Relaxed point defects in MnP4 (Cc)

Each is one defect in a periodic cell, named by the atoms that it adds and removes. Nearby atoms may have rearranged, and its site needn't be the most stable one. Unless it was free, the lattice is the bulk crystal's, which may come from another functional.

One interstitial Mn atom (Mn17P64, charge -3), loosely relaxed in r2SCAN:
81
Lattice="-10.1913 0 0.0058 0 10.5035 0 0.7167 0 -10.8353" pbc="T T T"
Mn -9.47 1.035 -10.827
P -7.952 2.654 -10.605
P -2.852 2.65 -10.614
P -0.382 4.64 -10.598
P -5.479 4.655 -10.601
P -5.373 7.878 -10.629
P -0.312 7.892 -10.591
P -7.996 9.898 -10.563
P -2.923 9.908 -10.607
P 0.211 0.748 -8.698
P -4.883 0.778 -8.69
P -2.37 5.987 -8.713
P -7.484 6.098 -8.688
P -7.364 9.275 -8.555
P -4.986 4 -8.54
P 0.099 3.981 -8.545
Mn -0.96 7.64 -8.456
Mn -5.805 7.693 -8.513
P -2.448 9.253 -8.548
Mn -8.527 2.395 -8.422
Mn -3.424 2.397 -8.431
P -9.551 6.11 -8.089
P -6.931 0.876 -7.985
P -1.86 0.86 -8
P -4.41 6.113 -7.996
P -1.94 4.023 -7.722
P -7.057 4.092 -7.718
P -4.489 9.296 -7.721
P 0.481 9.281 -7.691
Mn -8.181 7.786 -7.181
P -8.781 2.599 -6.054
P -3.685 2.598 -6.061
P -1.147 7.822 -6.062
P -6.271 7.869 -5.998
P -6.287 0.531 -5.882
P -1.202 0.521 -5.887
P -3.729 5.776 -5.89
P -8.735 5.879 -5.908
Mn -7.257 4.188 -5.41
Mn -2.166 4.199 -5.422
Mn -4.717 9.463 -5.425
Mn 0.339 9.464 -5.434
P -8.379 0.571 -5.2
P -3.278 0.59 -5.19
P -5.742 2.587 -5.185
P -0.649 2.584 -5.191
P -5.806 5.838 -5.192
P -0.66 5.837 -5.204
P -3.19 7.828 -5.188
P -8.203 7.808 -4.947
P -7.809 4.496 -3.295
P -2.716 4.489 -3.297
P -5.281 9.729 -3.3
P -0.18 9.741 -3.288
P -7.885 1.248 -3.134
P -2.794 1.251 -3.126
P -5.332 6.497 -3.13
P -0.247 6.509 -3.113
Mn -6.33 2.843 -3.008
Mn -1.235 2.847 -3.018
Mn -3.783 8.108 -3.013
Mn -8.942 8.133 -2.871
P -9.866 4.392 -2.568
P -4.775 4.385 -2.58
P -2.229 9.649 -2.582
P -7.341 9.653 -2.543
P -9.951 1.206 -2.304
P -4.861 1.199 -2.304
P -7.4 6.454 -2.281
P -2.304 6.452 -2.31
P -1.512 2.644 -0.65
P -4.058 7.903 -0.674
P -6.611 2.648 -0.636
P -9.147 7.89 -0.596
P -4.115 4.702 -0.464
P -6.649 9.957 -0.463
P -1.556 9.951 -0.462
P -9.203 4.711 -0.449
Mn -5.096 1.039 -0.005
Mn -7.64 6.259 -0.039
Mn -2.563 6.277 -0.023

One interstitial Mn atom (Mn17P64, charge +2, atomic moments summing to 0.8 μB), loosely relaxed in r2SCAN:
81
Lattice="-10.1913 0 0.0058 0 10.5035 0 0.7167 0 -10.8353" pbc="T T T"
P -7.936 2.654 -10.614
P -2.841 2.655 -10.616
P -5.461 4.652 -10.599
P -0.37 4.65 -10.612
P -5.384 7.905 -10.643
P -0.289 7.907 -10.611
P -8.006 9.92 -10.622
P -2.91 9.912 -10.607
P -4.87 0.784 -8.705
P 0.18 0.823 -8.736
P -7.444 5.982 -8.73
P -2.355 5.989 -8.717
P 0.11 3.943 -8.577
P -7.359 9.331 -8.626
P -4.966 3.996 -8.546
P -2.423 9.274 -8.547
Mn -8.515 2.4 -8.427
Mn -3.411 2.405 -8.425
Mn -5.917 7.671 -8.444
Mn -0.844 7.654 -8.374
P -6.918 0.893 -7.984
P -1.878 0.89 -7.989
P -9.529 6.04 -7.97
P -4.389 6.098 -7.967
P -7.022 4.042 -7.707
P -1.931 4.035 -7.713
P -4.46 9.321 -7.711
P 0.397 9.432 -7.668
Mn -8.321 7.913 -7.271
P -8.788 2.582 -6.056
P -3.695 2.587 -6.049
P -6.234 7.847 -5.99
P -1.174 7.82 -6.013
P -6.298 0.524 -5.881
P -1.218 0.537 -5.877
P -3.743 5.767 -5.87
P -8.854 5.714 -5.85
Mn -7.277 4.184 -5.41
Mn -2.18 4.201 -5.414
Mn -4.735 9.445 -5.424
Mn 0.319 9.456 -5.434
P -8.378 0.58 -5.19
P -3.284 0.583 -5.178
P -5.744 2.578 -5.179
P -0.648 2.588 -5.187
P -5.823 5.808 -5.179
P -0.734 5.823 -5.164
P -3.212 7.829 -5.172
P -8.294 7.815 -5.05
P -7.805 4.473 -3.277
P -2.713 4.48 -3.284
P -5.257 9.739 -3.288
P -0.172 9.74 -3.28
P -7.875 1.25 -3.133
P -2.776 1.247 -3.124
P -5.323 6.494 -3.123
P -0.235 6.488 -3.102
Mn -6.322 2.844 -3.014
Mn -1.227 2.849 -3.021
Mn -8.872 8.098 -2.982
Mn -3.781 8.102 -3.012
P -9.864 4.377 -2.574
P -4.769 4.381 -2.578
P -2.223 9.636 -2.575
P -7.31 9.651 -2.576
P -9.939 1.207 -2.309
P -4.838 1.203 -2.304
P -7.384 6.443 -2.302
P -2.3 6.452 -2.307
P -1.51 2.651 -0.662
P -6.601 2.651 -0.644
P -9.146 7.902 -0.619
P -4.046 7.905 -0.646
P -9.208 4.697 -0.47
P -4.111 4.705 -0.468
P -6.643 9.975 -0.477
P -1.55 9.962 -0.462
Mn -10.181 1.047 -0.007
Mn -5.082 1.044 -0.003
Mn -7.635 6.286 -0.01
Mn -2.538 6.293 -0.002

One interstitial Mn atom (Mn17P64, charge -2, atomic moments summing to 0.8 μB), loosely relaxed in r2SCAN:
81
Lattice="-10.1913 0 0.0058 0 10.5035 0 0.7167 0 -10.8353" pbc="T T T"
P -7.946 2.647 -10.614
P -2.846 2.651 -10.62
P -5.478 4.648 -10.606
P -0.374 4.638 -10.606
P -5.387 7.876 -10.596
P -0.298 7.899 -10.588
P -7.99 9.906 -10.603
P -2.915 9.903 -10.606
P -4.867 0.79 -8.691
P 0.193 0.804 -8.729
P -2.353 5.992 -8.699
P -7.46 6.051 -8.71
P 0.102 3.952 -8.566
P -7.348 9.34 -8.61
P -4.973 4.013 -8.542
P -2.423 9.271 -8.546
Mn -8.511 2.402 -8.424
Mn -3.416 2.412 -8.436
Mn -0.912 7.642 -8.414
Mn -5.826 7.709 -8.425
P -6.909 0.903 -7.993
P -1.867 0.894 -8.007
P -9.527 6.085 -7.984
P -4.397 6.126 -7.985
P -1.935 4.031 -7.718
P -7.037 4.085 -7.716
P -4.461 9.32 -7.709
P 0.424 9.384 -7.723
Mn -8.266 7.901 -7.24
P -8.786 2.597 -6.06
P -3.7 2.598 -6.06
P -1.167 7.84 -6.045
P -6.238 7.858 -5.987
P -6.3 0.528 -5.883
P -1.212 0.548 -5.9
P -8.846 5.756 -5.859
P -3.743 5.772 -5.883
Mn 0.299 9.496 -5.47
Mn -7.273 4.195 -5.416
Mn -2.188 4.206 -5.412
Mn -4.721 9.463 -5.409
P -8.396 0.581 -5.204
P -3.28 0.597 -5.186
P -5.75 2.586 -5.187
P -0.657 2.594 -5.196
P -5.816 5.827 -5.187
P -0.725 5.837 -5.165
P -3.204 7.827 -5.181
P -8.285 7.819 -5.021
P -7.803 4.486 -3.285
P -2.712 4.478 -3.283
P -5.262 9.729 -3.286
P -0.162 9.715 -3.306
P -7.876 1.233 -3.136
P -2.778 1.242 -3.125
P -5.323 6.485 -3.123
P -0.239 6.49 -3.092
Mn -6.324 2.837 -3.008
Mn -1.228 2.841 -3.021
Mn -3.773 8.097 -3.005
Mn -8.889 8.075 -2.897
P -9.861 4.367 -2.573
P -4.767 4.376 -2.571
P -7.318 9.628 -2.564
P -2.208 9.633 -2.584
P -9.944 1.181 -2.316
P -4.847 1.195 -2.3
P -7.383 6.434 -2.285
P -2.302 6.443 -2.29
P -1.512 2.64 -0.656
P -6.604 2.638 -0.64
P -9.145 7.884 -0.608
P -4.063 7.894 -0.65
P -9.201 4.696 -0.463
P -4.113 4.703 -0.459
P -6.641 9.949 -0.475
P -1.553 9.95 -0.466
Mn -10.184 1.034 -0.011
Mn -5.085 1.035 -0.008
Mn -7.654 6.241 -0.048
Mn -2.547 6.278 -0.004

One interstitial P atom (Mn16P65, charge +1), loosely relaxed in r2SCAN:
81
Lattice="-10.1913 0 0.0058 0 10.5035 0 0.7167 0 -10.8353" pbc="T T T"
Mn -1.823 6.295 -10.812
P -7.912 2.64 -10.698
P -2.838 2.652 -10.595
P -5.457 4.655 -10.603
P -5.384 7.901 -10.619
P -0.29 7.898 -10.612
P -8.007 9.892 -10.614
P -2.894 9.913 -10.599
P -0.354 4.643 -10.533
P -4.811 0.697 -8.707
P 0.25 0.763 -8.721
P -7.434 6.018 -8.719
P -2.332 6.009 -8.684
Mn -8.337 2.306 -8.571
P -4.947 3.986 -8.558
P -7.495 9.203 -8.572
P -2.372 9.242 -8.549
Mn -3.415 2.383 -8.42
P 0.171 3.959 -8.434
Mn -5.95 7.622 -8.436
Mn -0.849 7.64 -8.428
P -6.847 0.77 -8.081
P -1.816 0.884 -7.983
P -9.482 6.117 -7.995
P -4.395 6.099 -7.999
P -7.009 4.047 -7.796
P -1.961 4.042 -7.691
P -9.56 9.293 -7.729
P -4.424 9.25 -7.722
P -8.227 2.266 -6.392
P -3.719 2.581 -6.056
P -6.24 7.837 -6.075
P -1.176 7.857 -6.073
P -6.217 0.427 -5.895
P -1.192 0.525 -5.864
P -9.61 3.627 -5.891
P -3.78 5.78 -5.889
P -8.863 5.863 -5.875
Mn -7.328 4.153 -5.433
Mn -2.292 4.225 -5.366
Mn -4.703 9.425 -5.418
Mn 0.358 9.46 -5.427
P -8.296 0.467 -5.19
P -3.278 0.573 -5.166
P -5.745 2.536 -5.165
P -5.84 5.84 -5.184
P -0.802 5.892 -5.16
P -3.209 7.824 -5.179
P -8.289 7.873 -5.17
P -0.878 2.539 -4.948
P -7.841 4.476 -3.263
P -5.278 9.729 -3.297
P -0.183 9.755 -3.294
P -2.77 4.521 -3.234
P -2.822 1.247 -3.082
P -7.892 1.264 -3.144
P -5.355 6.506 -3.118
P -0.264 6.525 -3.111
Mn -6.345 2.853 -3.03
Mn -8.891 8.118 -3.009
Mn -3.794 8.1 -3.003
Mn -1.334 2.864 -2.905
P -4.804 4.408 -2.553
P -7.333 9.644 -2.575
P -2.233 9.637 -2.566
P -9.917 4.412 -2.541
P -9.962 1.217 -2.296
P -4.87 1.186 -2.301
P -7.417 6.463 -2.305
P -2.319 6.473 -2.265
P -6.582 2.649 -0.67
P -1.5 2.656 -0.581
P -9.149 7.895 -0.643
P -4.048 7.903 -0.629
P -9.207 4.716 -0.452
P -6.647 9.962 -0.463
P -1.542 9.955 -0.464
P -4.101 4.715 -0.444
Mn -10.17 1.025 -0.017
Mn -5.074 1.036 -0.009
Mn -7.629 6.292 -0.009

One interstitial P atom (Mn16P65, charge +3), relaxed in r2SCAN:
81
Lattice="-10.1913 0 0.0058 0 10.5035 0 0.7167 0 -10.8353" pbc="T T T"
Mn 0.71 1.076 -10.83
P -5.537 7.97 -10.82
Mn -1.989 6.377 -10.745
P -7.97 2.69 -10.608
P -2.864 2.688 -10.605
P -5.496 4.665 -10.601
P -0.412 4.682 -10.578
P -0.339 7.968 -10.582
P -8.046 9.94 -10.594
P -2.89 10.027 -10.624
P -3.706 7.507 -9.457
P -4.915 0.794 -8.697
P 0.204 0.771 -8.697
P -7.416 5.986 -8.735
P -4.981 3.935 -8.56
P -2.451 9.257 -8.574
P 0.157 3.994 -8.544
P -2.237 5.919 -8.538
Mn -5.809 7.614 -8.519
P -7.499 9.26 -8.55
Mn -8.513 2.407 -8.432
Mn -3.412 2.4 -8.427
Mn -0.851 7.645 -8.419
P -6.959 0.875 -7.978
P -1.836 0.863 -7.962
P -9.468 6.124 -7.975
P -4.392 5.953 -7.838
P -7.032 4.033 -7.708
P -9.566 9.3 -7.701
P -4.492 9.391 -7.655
P -1.891 3.933 -7.645
P -8.798 2.605 -6.054
P -1.136 7.861 -6.052
P -3.701 2.597 -6.043
P -6.232 7.847 -6.043
P -6.308 0.548 -5.871
P -1.2 0.539 -5.872
P -8.841 5.79 -5.869
P -3.733 5.767 -5.76
Mn -7.287 4.214 -5.419
Mn -2.181 4.206 -5.389
Mn -9.822 9.465 -5.415
Mn -4.751 9.466 -5.411
P -8.38 0.604 -5.186
P -3.28 0.6 -5.176
P -5.752 2.602 -5.184
P -0.643 2.589 -5.16
P -5.841 5.836 -5.168
P -0.732 5.851 -5.177
P -8.299 7.851 -5.191
P -3.193 7.87 -5.203
P -7.827 4.497 -3.291
P -2.72 4.499 -3.251
P -5.271 9.781 -3.293
P -0.156 9.777 -3.3
P -7.883 1.285 -3.136
P -2.783 1.279 -3.125
P -5.348 6.52 -3.128
P -0.236 6.53 -3.12
Mn -6.334 2.88 -3.016
Mn -1.241 2.88 -3.004
Mn -8.88 8.131 -3.012
Mn -3.783 8.131 -3.041
P -9.881 4.415 -2.575
P -4.787 4.408 -2.581
P -7.333 9.679 -2.597
P -2.206 9.677 -2.6
P -9.938 1.238 -2.294
P -4.848 1.24 -2.305
P -7.422 6.469 -2.335
P -2.313 6.486 -2.298
P -4.052 8.072 -0.819
P -6.642 2.686 -0.658
P -1.535 2.686 -0.65
P -9.192 7.93 -0.654
P -4.161 4.725 -0.467
P -9.25 4.754 -0.47
P -1.551 10.024 -0.488
P -6.703 10.068 -0.486
Mn -5.117 1.081 0.003
Mn -7.665 6.317 -0.02

One interstitial P atom (Mn16P65, charge -1), loosely relaxed in r2SCAN:
81
Lattice="-10.1913 0 0.0058 0 10.5035 0 0.7167 0 -10.8353" pbc="T T T"
Mn -4.384 1.044 -10.831
P -7.966 2.652 -10.628
P -2.861 2.658 -10.619
P -0.408 4.639 -10.636
P -5.485 4.653 -10.619
P -5.421 7.875 -10.611
P -0.313 7.907 -10.603
P -8.012 9.94 -10.619
P -2.932 9.91 -10.586
P -7.517 5.883 -8.823
P -4.878 0.796 -8.683
P 0.186 0.768 -8.697
P -2.354 6.003 -8.702
P 0.055 3.933 -8.596
P -4.966 4.009 -8.553
P -7.441 9.363 -8.587
P -2.405 9.28 -8.533
Mn -8.528 2.402 -8.442
Mn -3.425 2.416 -8.435
Mn -0.9 7.64 -8.435
Mn -5.787 7.813 -8.44
P -9.633 5.996 -8.059
P -6.928 0.923 -7.992
P -1.865 0.896 -8.006
P -4.393 6.138 -7.979
P -7.028 4.019 -7.716
P -1.966 4.022 -7.723
P -9.556 9.316 -7.719
P -4.45 9.352 -7.683
P -7.658 7.331 -7.296
P -8.798 2.599 -6.064
P -3.699 2.598 -6.063
P -1.126 7.839 -6.054
P -6.304 0.531 -5.877
P -1.202 0.534 -5.892
P -8.752 5.836 -5.929
P -3.708 5.776 -5.88
P -6.168 7.82 -5.85
Mn -7.26 4.184 -5.419
Mn -2.18 4.202 -5.424
Mn -4.723 9.458 -5.393
Mn 0.347 9.473 -5.385
P -8.385 0.592 -5.178
P -3.274 0.599 -5.18
P -5.749 2.579 -5.174
P -0.657 2.589 -5.196
P -0.696 5.84 -5.179
P -3.173 7.843 -5.171
P -5.769 5.771 -5.15
P -8.355 7.847 -4.935
P -7.827 4.503 -3.309
P -2.73 4.502 -3.3
P -5.277 9.748 -3.273
P -0.205 9.781 -3.265
P -7.892 1.271 -3.123
P -2.801 1.267 -3.121
P -5.33 6.499 -3.099
P -0.263 6.522 -3.116
Mn -6.341 2.861 -3.006
Mn -1.251 2.866 -3.031
Mn -3.788 8.116 -3.003
Mn -8.949 8.165 -2.916
P -9.886 4.397 -2.596
P -4.78 4.387 -2.563
P -2.248 9.664 -2.562
P -7.342 9.676 -2.547
P -9.966 1.236 -2.3
P -4.865 1.219 -2.294
P -7.42 6.467 -2.312
P -2.316 6.462 -2.3
P -1.539 2.649 -0.672
P -6.618 2.645 -0.638
P -9.163 7.897 -0.595
P -4.084 7.909 -0.643
P -9.231 4.693 -0.495
P -4.121 4.712 -0.46
P -6.651 9.96 -0.461
P -1.574 9.969 -0.453
Mn -7.686 6.231 -0.077
Mn -0.016 1.048 -0.012
Mn -2.568 6.298 -0.008

One interstitial P atom (Mn16P65, charge -3), loosely relaxed in r2SCAN:
81
Lattice="-10.1913 0 0.0058 0 10.5035 0 0.7167 0 -10.8353" pbc="T T T"
P -5.363 7.904 -10.767
P -7.961 2.65 -10.625
P -2.846 2.641 -10.607
P -5.467 4.628 -10.598
P -0.384 4.646 -10.621
P -0.304 7.906 -10.568
P -2.913 9.899 -10.614
P -8.001 9.955 -10.617
P 0.16 0.763 -8.754
P -7.414 5.968 -8.758
P -4.9 0.737 -8.701
P -2.364 6 -8.704
Mn -5.86 7.638 -8.732
P 0.095 3.988 -8.572
P -7.473 9.264 -8.623
P -4.97 3.981 -8.534
P -2.455 9.232 -8.549
Mn -8.53 2.401 -8.44
Mn -3.44 2.385 -8.437
Mn -0.922 7.626 -8.446
P -6.955 0.851 -8.007
P -1.901 0.879 -8.035
P -9.546 6.097 -8.003
P -4.432 6.121 -8.037
P -9.598 9.331 -7.788
P -7.029 4.038 -7.704
P -1.963 4.036 -7.728
P -4.544 9.224 -7.742
P -7.36 7.533 -7.114
P -3.724 2.619 -6.069
P -8.805 2.653 -6.071
P -1.148 7.885 -6.093
P -1.229 0.588 -5.95
P -6.327 0.551 -5.901
P -3.762 5.83 -5.909
P -8.749 5.972 -5.907
Mn 0.276 9.594 -5.586
Mn -7.27 4.229 -5.399
Mn -2.219 4.233 -5.428
P -6.345 7.94 -5.365
Mn -4.757 9.47 -5.384
P -8.43 0.625 -5.248
P -3.299 0.618 -5.214
P -5.767 2.6 -5.186
P -0.685 2.625 -5.229
P -0.702 5.886 -5.169
P -3.195 7.868 -5.204
P -5.794 5.807 -5.065
P -8.52 8.024 -4.787
P -0.131 9.648 -3.36
P -7.814 4.486 -3.279
P -2.723 4.488 -3.293
P -5.271 9.734 -3.261
P -7.911 1.23 -3.162
P -2.791 1.24 -3.149
P -0.234 6.492 -3.074
Mn -6.335 2.836 -3.006
Mn -1.249 2.846 -3.048
P -5.285 6.438 -3.032
Mn -3.756 8.105 -3.018
Mn -8.906 8.024 -2.701
P -9.873 4.363 -2.583
P -2.184 9.63 -2.624
P -4.753 4.34 -2.531
P -7.361 9.629 -2.545
P -9.974 1.158 -2.356
P -4.855 1.198 -2.297
P -7.384 6.421 -2.255
P -2.295 6.44 -2.296
P -1.52 2.646 -0.672
P -4.026 7.911 -0.71
P -6.614 2.634 -0.638
P -9.205 4.701 -0.465
P -9.162 7.898 -0.506
P -6.653 9.983 -0.498
P -1.549 9.955 -0.493
P -4.1 4.684 -0.437
Mn -0.014 1.056 -0.052
Mn -5.09 1.034 -0.003
Mn -7.631 6.237 -0.01
Mn -2.552 6.282 -0.015

One interstitial P atom (Mn16P65, charge +2, atomic moments summing to 1.1 μB), loosely relaxed in r2SCAN:
81
Lattice="-10.1913 0 0.0058 0 10.5035 0 0.7167 0 -10.8353" pbc="T T T"
Mn -9.473 1.057 -10.827
Mn -1.903 6.338 -10.796
P -7.959 2.673 -10.614
P -2.859 2.678 -10.612
P -5.495 4.668 -10.614
P -0.399 4.673 -10.597
P -0.329 7.94 -10.601
P -8.034 9.916 -10.59
P -2.905 9.979 -10.631
P -3.938 7.707 -9.274
P -4.924 0.818 -8.708
P 0.212 0.782 -8.697
P -7.433 6.017 -8.744
P -5.004 3.944 -8.565
P 0.146 4 -8.554
P -2.295 5.953 -8.616
P -2.399 9.311 -8.55
P -7.524 9.278 -8.52
Mn -8.513 2.41 -8.434
Mn -3.419 2.411 -8.431
Mn -0.859 7.65 -8.421
Mn -5.896 7.653 -8.339
P -6.965 0.891 -7.975
P -1.823 0.912 -7.97
P -9.479 6.123 -7.988
P -4.418 5.953 -7.833
P -1.904 3.989 -7.675
P -7.053 4.055 -7.722
P -9.584 9.31 -7.702
P -4.464 9.455 -7.628
P -8.795 2.606 -6.058
P -1.136 7.855 -6.062
P -3.695 2.602 -6.048
P -6.23 7.852 -6.003
P -1.197 0.546 -5.874
P -6.304 0.55 -5.866
P -8.84 5.79 -5.884
P -3.731 5.762 -5.769
Mn -7.282 4.209 -5.425
Mn -2.176 4.206 -5.396
Mn -9.823 9.469 -5.417
Mn -4.739 9.471 -5.404
P -8.378 0.605 -5.182
P -3.274 0.606 -5.173
P -5.746 2.604 -5.186
P -0.641 2.595 -5.167
P -5.833 5.832 -5.159
P -0.724 5.848 -5.186
P -8.302 7.851 -5.188
P -3.186 7.859 -5.201
P -7.821 4.493 -3.302
P -2.715 4.499 -3.262
P -5.258 9.766 -3.278
P -0.156 9.774 -3.3
P -7.876 1.277 -3.129
P -2.777 1.273 -3.121
P -5.337 6.513 -3.126
P -0.229 6.522 -3.132
Mn -6.328 2.871 -3.018
Mn -1.239 2.872 -3.01
Mn -8.881 8.13 -3.023
Mn -3.761 8.131 -3.049
P -9.875 4.402 -2.586
P -4.779 4.404 -2.573
P -7.325 9.666 -2.589
P -2.203 9.668 -2.599
P -9.935 1.231 -2.295
P -4.843 1.233 -2.304
P -7.418 6.464 -2.349
P -2.296 6.481 -2.307
P -4.037 7.97 -0.822
P -6.627 2.672 -0.657
P -9.187 7.914 -0.66
P -1.526 2.672 -0.647
P -9.241 4.721 -0.484
P -4.14 4.724 -0.462
P -6.686 10.032 -0.469
P -1.553 9.997 -0.487
Mn -7.686 6.282 -0.071
Mn -5.109 1.065 -0.001
P -6.207 7.914 -0.012

Mn in place of one P atom (Mn17P63, charge +2), loosely relaxed in r2SCAN:
80
Lattice="-10.1913 0 0.0058 0 10.5035 0 0.7167 0 -10.8353" pbc="T T T"
Mn -4.36 1.056 -10.824
Mn -1.809 6.307 -10.821
P -7.888 2.7 -10.597
P -2.844 2.682 -10.601
P -5.455 4.691 -10.583
P -0.337 4.685 -10.611
P -5.391 7.925 -10.597
P -0.295 7.929 -10.594
P -8.009 9.933 -10.594
P -2.917 9.916 -10.583
P -4.89 0.763 -8.688
P 0.208 0.771 -8.706
P -7.443 6.023 -8.691
P -2.344 6.014 -8.683
P -4.968 4.003 -8.534
P 0.122 4.003 -8.549
P -2.421 9.243 -8.535
P -7.514 9.254 -8.541
Mn -8.523 2.4 -8.427
Mn -3.417 2.4 -8.421
Mn -0.869 7.644 -8.419
Mn -5.967 7.657 -8.42
P -6.949 0.86 -7.984
P -1.857 0.859 -7.999
P -9.498 6.107 -7.976
P -4.402 6.112 -7.976
P -1.934 4.043 -7.713
P -7.031 4.052 -7.719
P -9.581 9.294 -7.729
P -4.483 9.297 -7.712
P -8.772 2.586 -6.069
P -1.142 7.823 -6.05
P -3.706 2.584 -6.048
P -6.244 7.835 -6.048
P -6.292 0.523 -5.872
P -1.199 0.525 -5.896
P -8.842 5.765 -5.874
P -3.752 5.776 -5.865
Mn -7.29 4.189 -5.394
Mn -2.168 4.174 -5.378
Mn -9.831 9.436 -5.417
Mn -4.724 9.447 -5.404
P -8.376 0.58 -5.192
P -3.276 0.576 -5.191
P -5.759 2.585 -5.164
P -0.641 2.585 -5.218
P -5.829 5.83 -5.169
P -8.301 7.821 -5.183
P -3.194 7.831 -5.171
P -0.702 5.801 -5.129
P -7.889 4.494 -3.289
P -2.73 4.499 -3.284
P -5.263 9.747 -3.283
P -0.214 9.675 -3.333
P -2.788 1.231 -3.125
P -7.9 1.259 -3.141
P -5.336 6.501 -3.115
P -0.227 6.51 -3.119
Mn -6.369 2.855 -2.973
Mn -1.221 2.85 -3.031
Mn -8.909 8.086 -3.004
Mn -3.784 8.105 -2.991
P -2.249 9.63 -2.554
P -4.787 4.398 -2.544
P -7.319 9.638 -2.545
P -10.006 1.114 -2.313
P -4.855 1.216 -2.284
P -7.397 6.443 -2.285
P -2.262 6.44 -2.271
Mn -9.328 3.287 -2.166
P -1.496 2.718 -0.663
P -6.559 2.667 -0.604
P -9.156 7.928 -0.622
P -4.053 7.913 -0.626
P -9.146 4.746 -0.512
P -1.564 9.983 -0.451
P -4.102 4.739 -0.44
P -6.648 9.985 -0.444
Mn -0.001 1.087 -0.046
Mn -7.636 6.328 0.004

Mn in place of one P atom (Mn17P63, charge -2, atomic moments summing to 1.7 μB), loosely relaxed in r2SCAN:
80
Lattice="-10.1913 0 0.0058 0 10.5035 0 0.7167 0 -10.8353" pbc="T T T"
Mn -6.898 6.33 -10.792
Mn -1.831 6.313 -10.827
P -7.94 2.693 -10.59
P -2.834 2.674 -10.62
P -5.46 4.679 -10.589
P -0.334 4.695 -10.613
P -5.389 7.926 -10.603
P -0.299 7.918 -10.609
P -8.016 9.928 -10.596
P -2.912 9.919 -10.599
P -4.894 0.763 -8.701
P 0.197 0.764 -8.708
P -7.44 6.015 -8.687
P -2.348 6.009 -8.701
P -4.967 3.995 -8.541
P 0.125 3.996 -8.547
P -7.519 9.248 -8.544
P -2.423 9.242 -8.549
Mn -8.516 2.388 -8.424
Mn -3.417 2.393 -8.431
Mn -0.874 7.646 -8.426
Mn -5.965 7.655 -8.414
P -1.86 0.85 -7.989
P -6.953 0.856 -7.985
P -9.498 6.103 -7.966
P -4.404 6.109 -7.978
P -7.032 4.044 -7.711
P -1.936 4.044 -7.718
P -9.586 9.296 -7.716
P -4.488 9.296 -7.719
P -8.785 2.596 -6.054
P -3.703 2.582 -6.061
P -6.254 7.835 -6.046
P -1.147 7.83 -6.045
P -6.299 0.531 -5.879
P -1.206 0.53 -5.883
P -8.843 5.769 -5.857
P -3.754 5.779 -5.872
Mn -7.278 4.199 -5.427
Mn -2.202 4.195 -5.424
Mn -4.743 9.449 -5.42
Mn 0.356 9.457 -5.419
P -8.374 0.587 -5.18
P -3.289 0.57 -5.185
P -5.747 2.592 -5.176
P -0.656 2.594 -5.184
P -5.834 5.829 -5.171
P -8.306 7.835 -5.166
P -3.202 7.834 -5.174
P -0.72 5.821 -5.139
P -7.903 4.441 -3.254
P -2.691 4.503 -3.278
P -5.277 9.717 -3.279
P -0.166 9.75 -3.284
P -2.826 1.204 -3.118
P -7.859 1.256 -3.12
Mn -1.322 2.794 -3.078
P -0.184 6.429 -3.091
P -5.339 6.501 -3.114
Mn -6.295 2.834 -3.012
Mn -8.874 8.122 -3.001
Mn -3.793 8.102 -3.005
P -4.763 4.392 -2.58
P -7.329 9.635 -2.57
P -2.228 9.624 -2.578
Mn -9.977 4.278 -2.537
P -4.863 1.178 -2.303
P -9.947 1.268 -2.319
P -7.403 6.429 -2.294
P -2.284 6.478 -2.304
P -1.484 2.707 -0.692
P -6.602 2.673 -0.636
P -9.147 7.914 -0.636
P -4.056 7.914 -0.642
P -9.16 4.744 -0.48
P -4.108 4.727 -0.462
P -6.655 9.981 -0.457
P -1.556 9.983 -0.467
Mn -10.182 1.067 -0.002
Mn -5.082 1.053 0.004

Mn in place of one P atom (Mn17P63, charge -4), loosely relaxed in r2SCAN:
80
Lattice="-10.1913 0 0.0058 0 10.5035 0 0.7167 0 -10.8353" pbc="T T T"
Mn -6.898 6.318 -10.809
Mn -1.835 6.317 -10.822
P -7.948 2.715 -10.586
P -2.823 2.671 -10.62
P -5.466 4.669 -10.595
P -0.317 4.696 -10.617
P -5.395 7.908 -10.615
P -0.3 7.916 -10.608
P -8.014 9.919 -10.603
P -2.912 9.918 -10.603
P -4.896 0.765 -8.702
P 0.196 0.767 -8.704
P -7.456 5.999 -8.715
P -2.35 6.005 -8.7
P -2.425 9.243 -8.553
P -4.974 3.994 -8.541
P 0.112 4 -8.548
P -7.522 9.243 -8.547
Mn -8.518 2.383 -8.411
Mn -3.419 2.395 -8.426
Mn -5.97 7.649 -8.415
Mn -0.877 7.649 -8.427
P -1.863 0.849 -7.981
P -6.958 0.855 -7.986
P -9.501 6.098 -7.959
P -4.407 6.107 -7.974
P -7.038 4.048 -7.708
P -1.935 4.047 -7.697
P -9.591 9.297 -7.715
P -4.495 9.291 -7.726
P -3.697 2.589 -6.056
P -1.147 7.831 -6.05
P -8.788 2.609 -6.043
P -6.26 7.835 -6.045
P -6.301 0.537 -5.881
P -1.204 0.547 -5.879
P -3.754 5.78 -5.864
P -8.842 5.768 -5.847
Mn -7.261 4.204 -5.433
Mn -2.212 4.205 -5.416
Mn -4.748 9.453 -5.43
Mn 0.355 9.465 -5.421
P -8.374 0.596 -5.175
P -3.289 0.572 -5.185
P -5.74 2.599 -5.174
P -5.834 5.835 -5.163
P -8.312 7.835 -5.157
P -3.2 7.839 -5.178
P -0.65 2.614 -5.13
P -0.719 5.842 -5.115
P -2.659 4.507 -3.25
P -5.271 9.713 -3.279
P -0.158 9.757 -3.273
P -7.963 4.424 -3.242
P -2.825 1.214 -3.117
P -7.853 1.263 -3.115
Mn -1.357 2.771 -3.054
P -0.139 6.364 -3.051
P -5.325 6.514 -3.107
Mn -6.287 2.839 -3.015
Mn -8.874 8.128 -2.999
Mn -3.781 8.104 -3.011
Mn -9.97 4.279 -2.574
P -4.753 4.399 -2.582
P -7.326 9.628 -2.577
P -2.229 9.634 -2.579
P -4.865 1.179 -2.306
P -9.95 1.296 -2.31
P -7.389 6.42 -2.312
P -2.254 6.485 -2.301
P -1.465 2.72 -0.696
P -6.609 2.665 -0.636
P -9.201 4.714 -0.622
P -9.148 7.896 -0.646
P -4.054 7.91 -0.648
P -4.109 4.723 -0.46
P -6.651 9.972 -0.464
P -1.553 9.986 -0.469
Mn -5.079 1.049 0.002
Mn -10.174 1.059 0.006
